Relaxed structures from a DFT study of the Σ5 (001) twist grain boundary in CsCl-type RhAl

They can include metastable forms and reference structures, such as a clean host or a free molecule. Learned potentials proposed many of the starting structures, and made any amorphous part.

One form of the boundary (88 Al and 88 Rh atoms), relaxed in r2SCAN:
176
Lattice="4.7095 4.7095 0.002 -9.419 9.419 0.0051 -2.0508 1.6333 26.9397" pbc="T T T"
Rh 1.411 4.245 0.034
Rh -1.419 5.182 0.001
Rh 2.351 7.062 0.024
Rh -0.476 8.009 0.01
Rh -5.181 12.724 0.004
Al -0.475 3.314 1.509
Al -3.3 4.219 1.506
Al 3.298 5.181 1.519
Al 0.465 6.127 1.525
Al -2.36 7.061 1.513
Al -5.174 8 1.468
Al -8.003 8.95 1.469
Al -1.414 9.894 1.498
Al -4.229 10.829 1.482
Al -7.064 11.774 1.487
Rh -4.24 6.088 2.949
Rh -6.113 9.903 2.93
Rh 0.474 1.438 2.955
Rh -2.346 2.347 3.006
Rh 1.424 4.238 2.991
Rh -1.424 5.179 2.997
Rh -7.065 7.066 2.981
Rh -0.491 8.007 2.993
Rh -3.291 8.96 2.994
Rh -5.183 12.703 2.977
Al -5.137 7.958 4.313
Al -8.05 9.007 4.325
Al -0.488 3.305 4.516
Al -3.269 4.204 4.513
Al 0.464 6.113 4.474
Al -4.234 10.832 4.512
Al -6.975 11.752 4.534
Al 3.341 5.192 4.586
Al -2.393 7.039 4.574
Al -1.539 9.911 4.622
Rh 1.379 4.249 5.881
Rh -4.317 6.07 5.851
Rh -0.451 7.95 5.893
Rh -8.804 10.832 5.879
Rh -5.028 12.638 5.935
Rh -2.298 2.38 6.026
Rh -1.458 5.135 6.043
Rh -3.577 8.965 5.968
Rh -6.686 8.226 6.135
Al 0.527 6.097 7.233
Al -5.718 10.319 7.221
Al -2.967 11.076 7.327
Al -0.265 3.025 7.461
Al -3.588 4.398 7.471
Al -8.494 9.24 7.641
Al -4.831 7.499 7.664
Al -1.996 8.257 7.682
Al -6.654 13.08 7.704
Rh -0.99 0.875 8.981
Rh -2.949 6.421 9.01
Rh -6.675 8.356 9.034
Rh -3.853 9.328 8.973
Rh -1.025 10.248 8.965
Rh -7.623 11.167 8.958
Rh -4.786 12.087 8.955
Rh -1.963 3.639 9.08
Rh 0.894 4.565 9.068
Rh -0.112 7.474 9.077
Al -1.034 5.527 10.449
Al -5.757 10.247 10.449
Al -0.072 2.706 10.488
Al -3.859 4.588 10.501
Al 1.813 6.486 10.456
Al -4.774 7.396 10.485
Al -1.994 8.354 10.49
Al -8.591 9.311 10.471
Al -2.883 11.18 10.454
Al -6.653 13.081 10.48
Rh -4.791 12.121 11.95
Rh -1.967 3.651 12.018
Rh 0.86 4.596 11.993
Rh 3.683 5.538 11.987
Rh -2.908 6.469 12.001
Rh -0.089 7.41 12.003
Rh -6.678 8.361 11.967
Rh -3.856 9.304 11.959
Rh -1.026 10.238 11.985
Rh -7.619 11.187 11.971
Al -0.082 2.708 13.477
Al -3.856 4.586 13.484
Al -1.022 5.53 13.482
Al 1.801 6.476 13.479
Al -4.793 7.416 13.465
Al -1.969 8.359 13.474
Al -8.563 9.299 13.46
Al -5.739 10.245 13.457
Al -2.906 11.189 13.455
Al -6.68 13.067 13.462
Rh -6.673 8.365 14.935
Rh -3.854 9.306 14.937
Rh -7.622 11.179 14.946
Rh -4.795 12.124 14.921
Rh -1.971 3.653 14.989
Rh 0.857 4.588 14.968
Rh -5.736 5.537 14.954
Rh -2.906 6.471 14.979
Rh -0.084 7.414 14.972
Rh -10.445 10.237 14.952
Al -4.768 7.421 16.449
Al -2.902 11.187 16.437
Al -0.109 2.694 16.458
Al -3.879 4.595 16.484
Al -1.005 5.528 16.49
Al 1.829 6.464 16.468
Al -1.988 8.379 16.454
Al -8.575 9.289 16.483
Al -5.728 10.248 16.49
Al -6.69 13.069 16.451
Rh -0.086 7.419 17.905
Rh -6.65 8.301 17.862
Rh -3.813 9.354 17.929
Rh -7.655 11.209 17.871
Rh -4.799 12.136 17.858
Rh -1.976 3.688 17.984
Rh 0.862 4.608 17.981
Rh -5.737 5.527 17.974
Rh -2.909 6.447 17.966
Rh -5.772 14.9 17.958
Al -0.108 2.695 19.235
Al 1.732 6.535 19.298
Al -4.766 7.517 19.257
Al -1.931 8.276 19.275
Al -3.174 11.377 19.468
Al -6.497 12.75 19.478
Al -3.795 4.699 19.612
Al -1.043 5.456 19.718
Al -7.289 9.678 19.706
Rh -0.076 7.549 20.804
Rh -5.303 10.64 20.896
Rh -4.464 13.395 20.913
Rh -1.733 3.137 21.004
Rh -3.184 6.81 20.971
Rh -6.311 7.824 21.046
Rh 2.042 4.943 21.06
Rh -2.445 9.705 21.088
Rh -8.141 11.526 21.058
Al -5.223 5.864 22.317
Al 0.213 4.023 22.405
Al -2.528 4.943 22.427
Al -4.369 8.736 22.365
Al -10.103 10.583 22.353
Al -3.493 11.571 22.426
Al -6.273 12.47 22.423
Al -7.226 9.662 22.465
Al 1.288 6.768 22.614
Al -1.625 7.816 22.626
Rh -3.471 6.815 23.945
Rh -6.271 7.768 23.946
Rh -5.338 10.596 23.942
Rh -8.186 11.537 23.948
Rh -4.416 13.428 23.933
Rh -1.578 3.071 23.962
Rh -0.649 5.872 24.009
Rh 0.303 8.709 23.958
Rh -2.522 9.687 23.989
Rh -7.236 14.337 23.984
Al -5.348 5.88 25.441
Al -4.402 8.714 25.426
Al -7.227 9.648 25.414
Al -10.059 10.594 25.42
Al -3.462 11.556 25.433
Al -6.287 12.461 25.43
Al 0.303 4.001 25.452
Al -2.533 4.945 25.456
Al 1.241 6.825 25.469
Al -1.587 7.775 25.471
Rh -1.581 3.051 26.935
Rh -6.286 7.766 26.929
Rh -9.113 8.713 26.915
Rh -5.343 10.593 26.937
Rh -8.173 11.53 26.905
